Relaxed structures: Pnma Ni2Si(101) on Pnma Co2Si(101)

1 cell of Ni2Si(101) on 1 of Co2Si(101), with [010] along [010]; the film is strained by −0.9% and −1.1% in the plane and +1.1% along its normal. The learned potential PET-MAD placed the film on the substrate, for up to three pairs of terminations. DFT then relaxed up to 6 Å on each side of the interface, with the rest of the substrate held and the rest of the film rigid, and the same atoms of each slab alone.

The interface (24 Co, 24 Ni and 24 Si atoms), relaxed in r2SCAN+rVV10:
72
Lattice="3.6593 0 0 0 8.4718 0 0 0 36" pbc="T T F"
Si 0.915 2.813 6.564
Co 2.744 1.147 6.853
Co 0.919 5.1 7.173
Co 2.745 6.932 7.158
Si 0.915 8.226 7.177
Co 2.744 3.404 7.663
Co 0.915 1.683 8.519
Si 2.746 5.392 8.79
Co 2.745 0.041 8.98
Co 0.915 6.737 8.966
Co 0.916 4.096 9.29
Si 2.745 2.35 9.671
Si 0.915 0.073 10.387
Co 2.745 6.806 10.707
Co 0.915 2.365 11.025
Co 2.745 4.192 11.039
Si 0.916 5.51 11.198
Co 2.744 0.681 11.547
Co 0.915 7.473 12.407
Si 2.744 2.656 12.74
Co 0.915 3.984 12.904
Co 2.744 5.811 12.921
Co 0.915 1.358 13.25
Si 2.744 8.114 13.582
Si 0.914 5.808 14.305
Co 2.744 4.082 14.645
Co 2.744 1.474 14.979
Co 0.914 8.099 14.967
Si 0.914 2.797 15.16
Co 2.744 6.438 15.474
Co 0.914 4.776 16.343
Si 2.744 8.405 16.645
Co 0.914 1.255 16.862
Co 2.743 3.118 16.893
Co 0.914 7.126 17.219
Si 2.743 5.417 17.496
Si 0.914 3.069 18.233
Ni 2.743 1.346 18.605
Ni 0.914 5.32 18.953
Ni 2.743 7.196 18.97
Si 0.913 0.07 19.082
Ni 2.743 3.671 19.488
Ni 0.913 2.023 20.335
Si 2.743 5.641 20.634
Ni 0.913 7.006 20.821
Ni 2.743 0.396 20.92
Ni 0.913 4.403 21.302
Si 2.743 2.678 21.55
Si 0.913 0.238 22.331
Ni 2.743 6.987 22.575
Ni 0.913 2.518 22.974
Ni 2.743 4.402 23.048
Si 0.913 5.759 23.24
Ni 2.743 0.886 23.55
Ni 0.914 7.728 24.422
Si 2.742 2.855 24.747
Ni 0.913 4.201 24.909
Ni 2.742 6.086 24.93
Ni 0.911 1.633 25.356
Si 2.744 8.369 25.64
Si 0.913 6 26.323
Ni 2.743 4.259 26.633
Ni 0.913 8.287 27.034
Ni 2.741 1.628 27.128
Si 0.913 2.964 27.439
Ni 2.742 6.665 27.505
Ni 0.914 4.99 28.389
Si 2.745 0.089 28.936
Ni 2.745 3.331 28.938
Ni 0.915 1.359 28.989
Ni 0.914 7.215 29.285
Si 2.744 5.606 29.562

The slab of Pnma Co2Si(101) alone (24 Co and 12 Si atoms), relaxed in r2SCAN+rVV10:
36
Lattice="3.6593 0 0 0 8.4718 0 0 0 24" pbc="T T F"
Si 0.915 2.813 6.589
Co 2.744 1.147 6.879
Co 0.919 5.1 7.198
Co 2.745 6.932 7.183
Si 0.915 8.226 7.202
Co 2.744 3.404 7.688
Co 0.915 1.683 8.545
Si 2.746 5.392 8.815
Co 2.745 0.041 9.005
Co 0.915 6.737 8.991
Co 0.916 4.096 9.316
Si 2.745 2.35 9.696
Si 0.915 0.073 10.412
Co 2.745 6.806 10.732
Co 0.915 2.365 11.05
Co 2.745 4.192 11.064
Si 0.916 5.51 11.223
Co 2.744 0.681 11.573
Co 0.915 7.475 12.433
Si 2.745 2.657 12.778
Co 0.915 3.982 12.935
Co 2.745 5.81 12.941
Co 0.915 1.355 13.281
Si 2.745 8.105 13.612
Si 0.915 5.828 14.312
Co 2.745 4.101 14.689
Co 2.745 1.461 14.999
Co 0.915 8.142 15.01
Si 0.915 2.802 15.208
Co 2.745 6.501 15.453
Co 0.915 4.804 16.32
Co 0.915 1.282 16.823
Co 2.745 3.065 16.825
Si 2.745 8.459 16.88
Co 0.915 7.061 17.14
Si 2.745 5.37 17.423

The strained slab of Pnma Ni2Si(101) alone (24 Ni and 12 Si atoms), relaxed in r2SCAN+rVV10:
36
Lattice="3.6593 0 0 0 8.4718 0 0 0 25.6" pbc="T T F"
Si 0.911 3.109 7.209
Ni 2.74 1.506 7.43
Si 0.91 0.171 7.715
Ni 2.74 7.384 7.695
Ni 0.91 5.337 7.789
Ni 2.74 3.7 8.384
Ni 0.911 2.03 9.245
Si 2.74 5.769 9.218
Ni 0.911 7.134 9.518
Ni 2.74 0.447 9.728
Ni 0.911 4.485 10.148
Si 2.74 2.728 10.416
Si 0.911 0.253 11.129
Ni 2.74 6.968 11.315
Ni 0.911 2.542 11.816
Ni 2.74 4.436 11.884
Si 0.911 5.801 12.059
Ni 2.74 0.891 12.361
Ni 0.912 7.765 13.239
Si 2.74 2.892 13.563
Ni 0.911 4.238 13.726
Ni 2.739 6.122 13.747
Ni 0.908 1.669 14.173
Si 2.742 8.405 14.457
Si 0.91 6.037 15.14
Ni 2.74 4.296 15.45
Ni 2.739 1.664 15.945
Ni 0.911 8.323 15.851
Si 0.911 3.001 16.256
Ni 2.74 6.701 16.322
Ni 0.912 5.027 17.206
Si 2.743 0.126 17.753
Ni 0.913 1.395 17.806
Ni 2.743 3.367 17.755
Ni 0.911 7.251 18.102
Si 2.742 5.643 18.379

The interface (24 Co, 24 Ni and 24 Si atoms), relaxed in r2SCAN+rVV10:
72
Lattice="3.6593 0 0 0 8.4718 0 0 0 35.84" pbc="T T F"
Co 0.915 1.48 6.667
Si 2.745 5.409 6.863
Co 2.746 0.106 7.042
Co 0.915 6.699 6.985
Co 0.914 4.085 7.225
Si 2.745 2.569 7.389
Si 0.916 0.013 8.399
Co 2.745 6.841 8.712
Co 0.915 2.362 8.946
Co 2.744 4.197 9
Si 0.915 5.526 9.14
Co 2.744 0.713 9.528
Co 0.915 7.467 10.399
Si 2.745 2.667 10.71
Co 0.914 3.984 10.844
Co 2.744 5.801 10.901
Co 0.915 1.369 11.19
Si 2.744 8.101 11.533
Si 0.914 5.802 12.279
Co 2.744 4.084 12.605
Co 2.744 1.464 12.933
Co 0.915 8.106 12.921
Si 0.915 2.79 13.097
Co 2.744 6.441 13.449
Co 0.914 4.753 14.305
Si 2.744 8.413 14.636
Co 0.914 1.266 14.799
Co 2.744 3.094 14.831
Co 0.914 7.106 15.133
Si 2.744 5.395 15.486
Si 0.914 3.087 16.21
Co 2.744 1.351 16.55
Co 0.914 5.371 16.87
Co 2.744 7.231 16.863
Si 0.914 0.079 17.003
Co 2.744 3.686 17.402
Ni 0.914 2.022 18.273
Si 2.744 5.663 18.477
Ni 0.914 7.014 18.749
Ni 2.744 0.409 18.855
Ni 0.914 4.405 19.192
Si 2.744 2.704 19.437
Si 0.914 0.272 20.229
Ni 2.743 7.006 20.499
Ni 0.914 2.543 20.887
Ni 2.743 4.436 20.942
Si 0.914 5.773 21.124
Ni 2.743 0.895 21.456
Ni 0.914 7.735 22.311
Si 2.743 2.876 22.608
Ni 0.913 4.216 22.821
Ni 2.743 6.105 22.873
Ni 0.914 1.635 23.242
Si 2.743 8.378 23.531
Si 0.914 5.969 24.3
Ni 2.742 4.252 24.574
Ni 0.913 8.265 24.932
Ni 2.744 1.653 24.996
Si 0.914 3.003 25.177
Ni 2.743 6.606 25.503
Ni 0.914 4.947 26.345
Si 2.744 0.111 26.731
Ni 0.913 1.455 26.864
Ni 2.745 3.298 26.903
Ni 0.914 7.277 27.166
Si 2.744 5.598 27.619
Si 0.914 3.07 28.54
Ni 2.743 1.527 28.658
Ni 2.743 7.47 28.912
Ni 0.915 5.64 28.97
Si 0.913 0.24 29.091
Ni 2.743 4.052 29.295

The slab of Pnma Co2Si(101) alone (24 Co and 12 Si atoms), relaxed in r2SCAN+rVV10:
36
Lattice="3.6593 0 0 0 8.4718 0 0 0 24" pbc="T T F"
Co 0.915 1.48 6.763
Si 2.745 5.409 6.96
Co 2.746 0.106 7.138
Co 0.915 6.699 7.081
Co 0.914 4.085 7.321
Si 2.745 2.569 7.486
Si 0.916 0.013 8.495
Co 2.745 6.841 8.808
Co 0.915 2.362 9.042
Co 2.744 4.197 9.096
Si 0.915 5.526 9.236
Co 2.744 0.713 9.624
Co 0.915 7.467 10.495
Si 2.745 2.667 10.806
Co 0.914 3.984 10.94
Co 2.744 5.801 10.998
Co 0.915 1.369 11.287
Si 2.744 8.101 11.63
Si 0.914 5.806 12.364
Co 2.744 4.071 12.707
Co 2.745 1.462 13.049
Co 0.915 8.122 13.024
Si 0.915 2.781 13.212
Co 2.744 6.46 13.51
Co 0.915 4.742 14.362
Si 2.744 8.402 14.776
Co 0.915 1.273 14.903
Co 2.744 3.076 14.971
Co 0.915 7.073 15.224
Si 2.744 5.428 15.496
Si 0.915 2.817 16.614
Co 2.744 1.329 16.672
Co 0.915 5.322 16.861
Co 2.744 7.212 16.907
Si 0.915 0.058 17.14
Co 2.744 4.016 17.252

The strained slab of Pnma Ni2Si(101) alone (24 Ni and 12 Si atoms), relaxed in r2SCAN+rVV10:
36
Lattice="3.6593 0 0 0 8.4718 0 0 0 24" pbc="T T F"
Ni 0.912 1.903 6.564
Si 2.741 5.7 6.751
Ni 2.741 0.306 6.918
Ni 0.912 6.936 6.957
Ni 0.912 4.446 7.237
Si 2.741 2.856 7.295
Si 0.912 0.362 8.246
Ni 2.741 7.098 8.682
Ni 0.912 2.63 8.964
Ni 2.741 4.485 8.979
Si 0.912 5.825 9.193
Ni 2.741 0.96 9.555
Ni 0.912 7.804 10.379
Si 2.741 2.943 10.644
Ni 0.911 4.285 10.888
Ni 2.741 6.154 10.974
Ni 0.912 1.704 11.318
Si 2.741 8.435 11.601
Si 0.912 6.02 12.384
Ni 2.74 4.302 12.658
Ni 0.911 8.316 13.017
Ni 2.741 1.704 13.081
Si 0.912 3.054 13.261
Ni 2.741 6.657 13.588
Ni 0.912 4.998 14.43
Si 2.741 0.162 14.815
Ni 0.911 1.506 14.948
Ni 2.742 3.349 14.987
Ni 0.911 7.328 15.251
Si 2.742 5.649 15.703
Si 0.912 3.121 16.624
Ni 2.741 1.578 16.742
Ni 2.74 7.521 16.997
Ni 0.913 5.691 17.054
Si 0.911 0.291 17.175
Ni 2.741 4.103 17.38

The interface (24 Co, 24 Ni and 24 Si atoms), relaxed in r2SCAN+rVV10:
72
Lattice="3.6593 0 0 0 8.4718 0 0 0 35.84" pbc="T T F"
Si 0.915 2.813 6.5
Co 2.744 1.147 6.79
Co 0.919 5.1 7.109
Co 2.745 6.932 7.094
Si 0.915 8.226 7.113
Co 2.744 3.404 7.6
Co 0.915 1.683 8.456
Si 2.746 5.392 8.726
Co 2.745 0.041 8.916
Co 0.915 6.737 8.902
Co 0.916 4.096 9.227
Si 2.745 2.35 9.608
Si 0.915 0.073 10.323
Co 2.745 6.806 10.644
Co 0.915 2.365 10.961
Co 2.745 4.192 10.976
Si 0.916 5.51 11.135
Co 2.744 0.681 11.484
Co 0.915 7.475 12.345
Si 2.745 2.654 12.675
Co 0.915 3.978 12.844
Co 2.745 5.8 12.848
Co 0.915 1.365 13.198
Si 2.745 8.108 13.518
Si 0.915 5.808 14.219
Co 2.745 4.047 14.587
Co 2.744 1.451 14.945
Co 0.915 8.11 14.904
Si 0.915 2.736 15.164
Co 2.745 6.429 15.372
Co 0.915 4.753 16.239
Si 2.744 8.394 16.604
Co 2.744 3.068 16.843
Co 0.915 1.193 16.955
Co 0.915 7.08 17.051
Si 2.744 5.378 17.374
Si 0.915 3.05 18.243
Ni 2.744 7.219 18.709
Ni 2.744 1.352 18.906
Ni 0.915 5.537 18.936
Si 0.915 8.378 19.125
Ni 2.744 3.837 19.194
Si 2.744 5.718 20.479
Ni 0.914 3.975 20.806
Ni 0.914 1.371 20.871
Ni 2.744 8.022 20.992
Si 2.744 2.65 21.227
Ni 0.914 6.293 21.679
Ni 2.744 4.609 22.525
Si 0.914 8.333 22.616
Ni 2.744 1.144 22.949
Ni 0.914 2.952 23.013
Ni 2.744 7.066 23.383
Si 0.914 5.265 23.697
Si 2.744 2.86 24.453
Ni 0.913 1.142 24.727
Ni 2.743 5.155 25.086
Ni 0.915 7.015 25.149
Si 2.744 8.365 25.33
Ni 0.914 3.496 25.656
Ni 2.745 1.837 26.499
Si 0.915 5.473 26.884
Ni 2.744 6.817 27.017
Ni 0.916 0.188 27.056
Ni 2.744 4.167 27.32
Si 0.915 2.488 27.772
Si 2.744 8.432 28.693
Ni 0.914 6.889 28.811
Ni 2.745 2.53 29.123
Ni 0.914 4.36 29.066
Si 2.744 5.602 29.244
Ni 0.914 0.942 29.449
